Relaxed crystal structures

Eu6PbSnO2 (Fm-3m), relaxed in r2SCAN:
{"group": "Fm-3m", "cell": {"a": 10.037}, "sites": [["Eu", "24d", 0, 0.25, 0.25], ["Sn", "4a", 0, 0, 0], ["Pb", "4b", 0.5, 0.5, 0.5], ["O", "8c", 0.25, 0.25, 0.25]]}
